Relaxed surfaces of CoSiN2 (Pna21)

Miller indices refer to the conventional cell with roughly a = 5.2 Å, b = 6.2 Å, c = 5.0 Å. A slab's termination, or an adsorbate's site, needn't be the most stable one. Unless it was free, the lattice is the bulk crystal's, which may come from another functional.

A (100) slab with CO added as an adsorbate (1 C, 16 Co, 32 N, 1 O and 16 Si atoms, net moment 2 μB), relaxed in r2SCAN+rVV10 with the first 32 atoms held:
66
Lattice="7.9773 0 0 1.7769 7.797 0 0 0 22.8884" pbc="T T F"
Co 4.562 0.437 5.919
N 2.738 2.962 5.852
Co 1.461 4.335 5.919
N 7.616 6.861 5.852
N 7.989 0.992 6.009
N 4.888 4.89 6.009
Si 7.032 2.296 6.301
Si 3.932 6.194 6.301
N 5.382 2.153 6.496
N 2.282 6.052 6.496
Si 4.181 3.432 6.597
Si 9.058 7.33 6.597
Co 1.84 1.508 6.681
Co 6.717 5.406 6.681
N 7.799 3.698 6.855
N 4.699 7.596 6.855
N 3.908 3.705 8.355
N 8.785 7.604 8.355
Co 5.85 1.474 8.491
Si 8.293 3.437 8.536
Co 2.749 5.373 8.491
Si 5.193 7.335 8.536
N 1.51 2.178 8.605
N 6.387 6.077 8.605
N 4.035 1.01 9.185
N 8.912 4.908 9.185
Co 0.622 0.536 9.319
Si 3.081 2.471 9.265
Co 5.499 4.434 9.319
Si 7.958 6.37 9.265
N 6.893 2.932 9.445
N 3.793 6.83 9.445
N 2.898 2.925 10.94
N 7.781 6.83 10.944
Co 4.608 0.523 11.069
Si 7.065 2.466 11.126
Co 1.51 4.443 11.07
Si 3.966 6.367 11.121
N 8.033 1.017 11.197
N 4.909 4.899 11.19
N 5.499 2.172 11.796
N 2.393 6.085 11.774
Co 1.875 1.461 11.896
Si 4.296 3.43 11.854
Co 6.699 5.39 11.916
Si 9.181 7.35 11.852
N 4.801 7.591 12.045
N 7.873 3.703 12.058
N 3.763 3.661 13.514
N 8.714 7.63 13.522
Co 5.754 1.546 13.744
Si 8.287 3.474 13.743
Co 2.765 5.401 13.675
Si 5.101 7.294 13.803
N 1.37 2.11 13.904
N 6.332 6.059 13.877
Si 3.021 2.264 14.089
Si 7.967 6.234 14.103
N 3.981 0.967 14.415
Co 5.341 4.438 14.365
N 8.91 4.914 14.386
Co 0.618 0.313 14.641
N 6.809 3.044 14.628
N 3.704 6.77 14.573
C 6.737 1.887 15.263
O 7.357 1.247 16.108

A (100) slab with CO added as an adsorbate (1 C, 16 Co, 32 N, 1 O and 16 Si atoms, net moment 2 μB), relaxed in r2SCAN+rVV10 with the first 32 atoms held:
66
Lattice="7.9773 0 0 1.7769 7.797 0 0 0 22.8884" pbc="T T F"
Co 4.562 0.437 5.919
N 2.738 2.962 5.852
Co 1.461 4.335 5.919
N 7.616 6.861 5.852
N 7.989 0.992 6.009
N 4.888 4.89 6.009
Si 7.032 2.296 6.301
Si 3.932 6.194 6.301
N 5.382 2.153 6.496
N 2.282 6.052 6.496
Si 4.181 3.432 6.597
Si 9.058 7.33 6.597
Co 1.84 1.508 6.681
Co 6.717 5.406 6.681
N 7.799 3.698 6.855
N 4.699 7.596 6.855
N 3.908 3.705 8.355
N 8.785 7.604 8.355
Co 5.85 1.474 8.491
Si 8.293 3.437 8.536
Co 2.749 5.373 8.491
Si 5.193 7.335 8.536
N 1.51 2.178 8.605
N 6.387 6.077 8.605
N 4.035 1.01 9.185
N 8.912 4.908 9.185
Co 0.622 0.536 9.319
Si 3.081 2.471 9.265
Co 5.499 4.434 9.319
Si 7.958 6.37 9.265
N 6.893 2.932 9.445
N 3.793 6.83 9.445
N 2.892 2.928 10.933
N 7.788 6.824 10.95
Co 4.618 0.525 11.062
Si 7.067 2.473 11.122
Co 1.511 4.443 11.072
Si 3.97 6.374 11.128
N 8.026 1.015 11.2
N 4.917 4.906 11.202
N 5.494 2.18 11.778
Si 4.288 3.432 11.841
N 2.404 6.081 11.795
Co 1.86 1.473 11.904
Co 6.713 5.388 11.938
Si 9.191 7.338 11.852
N 4.807 7.61 12.036
N 7.889 3.697 12.054
N 3.742 3.686 13.491
N 8.718 7.632 13.537
Co 5.813 1.496 13.672
Co 2.782 5.417 13.748
Si 8.237 3.47 13.767
Si 5.1 7.357 13.796
N 1.386 2.15 13.916
N 6.325 6.118 13.898
Si 3.037 2.305 14.115
Si 7.96 6.235 14.114
Co 5.378 4.472 14.179
N 4.012 1.017 14.398
N 8.895 4.913 14.394
Co 0.6 0.417 14.5
N 3.661 6.88 14.531
N 6.79 2.944 14.574
C 6.093 3.606 15.573
O 6.006 3.55 16.761

A (100) slab with CO added as an adsorbate (1 C, 16 Co, 32 N, 1 O and 16 Si atoms), relaxed in r2SCAN+rVV10 with the first 32 atoms held:
66
Lattice="7.9773 0 0 1.7769 7.797 0 0 0 22.8884" pbc="T T F"
Co 4.562 0.437 5.919
N 2.738 2.962 5.852
Co 1.461 4.335 5.919
N 7.616 6.861 5.852
N 7.989 0.992 6.009
N 4.888 4.89 6.009
Si 7.032 2.296 6.301
Si 3.932 6.194 6.301
N 5.382 2.153 6.496
N 2.282 6.052 6.496
Si 4.181 3.432 6.597
Si 9.058 7.33 6.597
Co 1.84 1.508 6.681
Co 6.717 5.406 6.681
N 7.799 3.698 6.855
N 4.699 7.596 6.855
N 3.908 3.705 8.355
N 8.785 7.604 8.355
Co 5.85 1.474 8.491
Si 8.293 3.437 8.536
Co 2.749 5.373 8.491
Si 5.193 7.335 8.536
N 1.51 2.178 8.605
N 6.387 6.077 8.605
N 4.035 1.01 9.185
N 8.912 4.908 9.185
Co 0.622 0.536 9.319
Si 3.081 2.471 9.265
Co 5.499 4.434 9.319
Si 7.958 6.37 9.265
N 6.893 2.932 9.445
N 3.793 6.83 9.445
N 2.904 2.93 10.943
N 7.781 6.832 10.945
Co 4.607 0.539 11.072
Si 7.068 2.47 11.123
Co 1.509 4.433 11.068
Si 3.972 6.368 11.121
N 8.028 1.013 11.202
N 4.926 4.907 11.206
N 5.498 2.177 11.79
N 2.398 6.079 11.774
Co 1.861 1.478 11.905
Si 4.302 3.437 11.859
Co 6.743 5.369 11.898
Si 9.183 7.342 11.851
N 7.899 3.702 12.033
N 4.789 7.607 12.036
N 3.784 3.706 13.529
N 8.719 7.589 13.534
Co 5.835 1.498 13.72
Co 2.696 5.442 13.689
Si 8.161 3.414 13.79
Si 5.081 7.327 13.787
N 1.37 2.112 13.89
N 6.288 6.059 13.887
Si 3.023 2.296 14.081
Si 7.939 6.193 14.089
N 3.994 1 14.372
N 8.873 4.87 14.385
N 6.691 2.994 14.512
Co 5.419 4.366 14.473
N 3.665 6.825 14.563
Co 0.573 0.393 14.691
C 7.933 0.772 16.392
O 7.623 0.979 17.468

A (100) slab with CO added as an adsorbate (1 C, 16 Co, 32 N, 1 O and 16 Si atoms), relaxed in r2SCAN+rVV10 with the first 32 atoms held:
66
Lattice="7.9773 0 0 1.7769 7.797 0 0 0 22.8884" pbc="T T F"
Co 4.562 0.437 5.919
N 2.738 2.962 5.852
Co 1.461 4.335 5.919
N 7.616 6.861 5.852
N 7.989 0.992 6.009
N 4.888 4.89 6.009
Si 7.032 2.296 6.301
Si 3.932 6.194 6.301
N 5.382 2.153 6.496
N 2.282 6.052 6.496
Si 4.181 3.432 6.597
Si 9.058 7.33 6.597
Co 1.84 1.508 6.681
Co 6.717 5.406 6.681
N 7.799 3.698 6.855
N 4.699 7.596 6.855
N 3.908 3.705 8.355
N 8.785 7.604 8.355
Co 5.85 1.474 8.491
Si 8.293 3.437 8.536
Co 2.749 5.373 8.491
Si 5.193 7.335 8.536
N 1.51 2.178 8.605
N 6.387 6.077 8.605
N 4.035 1.01 9.185
N 8.912 4.908 9.185
Co 0.622 0.536 9.319
Si 3.081 2.471 9.265
Co 5.499 4.434 9.319
Si 7.958 6.37 9.265
N 6.893 2.932 9.445
N 3.793 6.83 9.445
N 2.906 2.93 10.945
N 7.779 6.83 10.941
Co 4.614 0.537 11.069
Si 7.074 2.474 11.126
Co 1.51 4.436 11.07
Si 3.972 6.37 11.121
N 8.028 1.01 11.198
N 4.927 4.909 11.204
N 5.503 2.178 11.795
N 2.401 6.076 11.781
Si 9.178 7.334 11.847
Co 1.857 1.481 11.904
Si 4.307 3.438 11.85
Co 6.735 5.385 11.928
N 7.9 3.707 12.039
N 4.793 7.61 12.034
N 3.807 3.705 13.532
N 8.709 7.607 13.513
Co 5.842 1.515 13.724
Co 2.701 5.413 13.698
Si 8.166 3.466 13.797
Si 5.076 7.332 13.783
N 1.387 2.173 13.917
N 6.299 6.075 13.876
Si 3.042 2.302 14.085
Si 7.931 6.298 14.275
N 4 0.996 14.394
Co 5.457 4.371 14.429
N 8.859 4.925 14.384
Co 0.592 0.438 14.452
N 6.72 2.986 14.544
N 3.632 6.86 14.534
C 7.827 7.045 16.109
O 7.69 7.258 17.209

A (100) slab (16 Co, 32 N and 16 Si atoms), relaxed in r2SCAN+rVV10 with the first 32 atoms held:
64
Lattice="7.9773 0 0 1.7769 7.797 0 0 0 22.8884" pbc="T T F"
Co 4.562 0.437 5.919
N 2.738 2.962 5.852
Co 1.461 4.335 5.919
N 7.616 6.861 5.852
N 7.989 0.992 6.009
N 4.888 4.89 6.009
Si 7.032 2.296 6.301
Si 3.932 6.194 6.301
N 5.382 2.153 6.496
N 2.282 6.052 6.496
Si 4.181 3.432 6.597
Si 9.058 7.33 6.597
Co 1.84 1.508 6.681
Co 6.717 5.406 6.681
N 7.799 3.698 6.855
N 4.699 7.596 6.855
N 3.908 3.705 8.355
N 8.785 7.604 8.355
Co 5.85 1.474 8.491
Si 8.293 3.437 8.536
Co 2.749 5.373 8.491
Si 5.193 7.335 8.536
N 1.51 2.178 8.605
N 6.387 6.077 8.605
N 4.035 1.01 9.185
N 8.912 4.908 9.185
Co 0.622 0.536 9.319
Si 3.081 2.471 9.265
Co 5.499 4.434 9.319
Si 7.958 6.37 9.265
N 6.893 2.932 9.445
N 3.793 6.83 9.445
N 2.904 2.931 10.944
N 7.78 6.831 10.943
Co 4.608 0.535 11.071
Si 7.069 2.47 11.123
Co 1.509 4.433 11.07
Si 3.968 6.368 11.123
N 8.024 1.009 11.204
N 4.924 4.907 11.204
N 5.498 2.176 11.785
N 2.397 6.075 11.783
Co 1.863 1.472 11.898
Si 4.305 3.435 11.853
Co 6.739 5.371 11.897
Si 9.181 7.335 11.853
N 7.896 3.704 12.035
N 4.795 7.601 12.035
N 3.81 3.696 13.533
N 8.688 7.595 13.534
Co 5.829 1.508 13.71
Co 2.728 5.404 13.707
Si 8.17 3.43 13.793
Si 5.07 7.327 13.793
N 1.393 2.15 13.894
N 6.273 6.05 13.891
Si 3.043 2.293 14.088
Si 7.923 6.192 14.088
N 4 0.99 14.38
N 8.878 4.888 14.38
Co 0.576 0.431 14.468
N 6.726 2.963 14.537
Co 5.449 4.335 14.47
N 3.629 6.855 14.539

A (100) slab (16 Co, 32 N and 16 Si atoms), relaxed in HSE06+D4 with the first 32 atoms held:
64
Lattice="7.9773 0 0 1.7769 7.797 0 0 0 22.8884" pbc="T T F"
Co 4.562 0.437 5.919
N 2.738 2.962 5.852
Co 1.461 4.335 5.919
N 7.616 6.861 5.852
N 7.989 0.992 6.009
N 4.888 4.89 6.009
Si 7.032 2.296 6.301
Si 3.932 6.194 6.301
N 5.382 2.153 6.496
N 2.282 6.052 6.496
Si 4.181 3.432 6.597
Si 9.058 7.33 6.597
Co 1.84 1.508 6.681
Co 6.717 5.406 6.681
N 7.799 3.698 6.855
N 4.699 7.596 6.855
N 3.908 3.705 8.355
N 8.785 7.604 8.355
Co 5.85 1.474 8.491
Si 8.293 3.437 8.536
Co 2.749 5.373 8.491
Si 5.193 7.335 8.536
N 1.51 2.178 8.605
N 6.387 6.077 8.605
N 4.035 1.01 9.185
N 8.912 4.908 9.185
Co 0.622 0.536 9.319
Si 3.081 2.471 9.265
Co 5.499 4.434 9.319
Si 7.958 6.37 9.265
N 6.893 2.932 9.445
N 3.793 6.83 9.445
N 2.907 2.924 10.944
N 7.785 6.823 10.944
Co 4.605 0.529 11.074
Si 7.063 2.473 11.124
Co 1.504 4.428 11.074
Si 3.963 6.372 11.124
N 8.007 1.012 11.206
N 4.906 4.91 11.206
N 5.492 2.188 11.766
Si 4.303 3.439 11.844
N 2.392 6.087 11.766
Si 9.18 7.337 11.844
Co 1.839 1.47 11.884
Co 6.716 5.368 11.884
N 7.886 3.696 12.038
N 4.785 7.595 12.038
N 3.83 3.698 13.53
N 8.707 7.596 13.53
Co 5.822 1.52 13.699
Co 2.722 5.418 13.699
Si 8.167 3.426 13.793
Si 5.067 7.325 13.793
N 1.417 2.165 13.875
N 6.295 6.064 13.875
Si 3.057 2.308 14.082
Si 7.934 6.207 14.082
N 3.992 0.998 14.357
N 8.869 4.897 14.358
Co 0.609 0.438 14.51
Co 5.486 4.337 14.51
N 6.77 2.943 14.581
N 3.669 6.842 14.581

A (100) slab with CO added as an adsorbate (1 C, 16 Co, 32 N, 1 O and 16 Si atoms), relaxed in HSE06+D4 with the first 32 atoms held:
66
Lattice="7.9773 0 0 1.7769 7.797 0 0 0 22.8884" pbc="T T F"
Co 4.562 0.437 5.919
N 2.738 2.962 5.852
Co 1.461 4.335 5.919
N 7.616 6.861 5.852
N 7.989 0.992 6.009
N 4.888 4.89 6.009
Si 7.032 2.296 6.301
Si 3.932 6.194 6.301
N 5.382 2.153 6.496
N 2.282 6.052 6.496
Si 4.181 3.432 6.597
Si 9.058 7.33 6.597
Co 1.84 1.508 6.681
Co 6.717 5.406 6.681
N 7.799 3.698 6.855
N 4.699 7.596 6.855
N 3.908 3.705 8.355
N 8.785 7.604 8.355
Co 5.85 1.474 8.491
Si 8.293 3.437 8.536
Co 2.749 5.373 8.491
Si 5.193 7.335 8.536
N 1.51 2.178 8.605
N 6.387 6.077 8.605
N 4.035 1.01 9.185
N 8.912 4.908 9.185
Co 0.622 0.536 9.319
Si 3.081 2.471 9.265
Co 5.499 4.434 9.319
Si 7.958 6.37 9.265
N 6.893 2.932 9.445
N 3.793 6.83 9.445
N 2.905 2.924 10.944
N 7.786 6.824 10.944
Co 4.603 0.529 11.074
Si 7.063 2.472 11.123
Co 1.502 4.429 11.075
Si 3.963 6.372 11.124
N 8.008 1.012 11.203
N 4.907 4.91 11.205
N 5.492 2.188 11.767
Si 4.301 3.438 11.844
N 2.393 6.086 11.765
Si 9.183 7.339 11.847
Co 1.836 1.472 11.892
Co 6.718 5.37 11.881
N 7.883 3.695 12.04
N 4.783 7.598 12.038
N 3.825 3.696 13.53
N 8.72 7.595 13.53
Co 5.821 1.513 13.696
Co 2.716 5.427 13.697
Si 8.167 3.415 13.791
Si 5.066 7.323 13.791
N 1.41 2.144 13.874
N 6.3 6.065 13.87
Si 3.05 2.305 14.08
Si 7.942 6.206 14.075
N 3.99 0.998 14.36
N 8.866 4.887 14.36
Co 5.48 4.347 14.503
N 6.763 2.947 14.587
N 3.679 6.835 14.59
Co 0.592 0.426 14.664
C 7.833 1.033 16.388
O 7.49 1.341 17.413
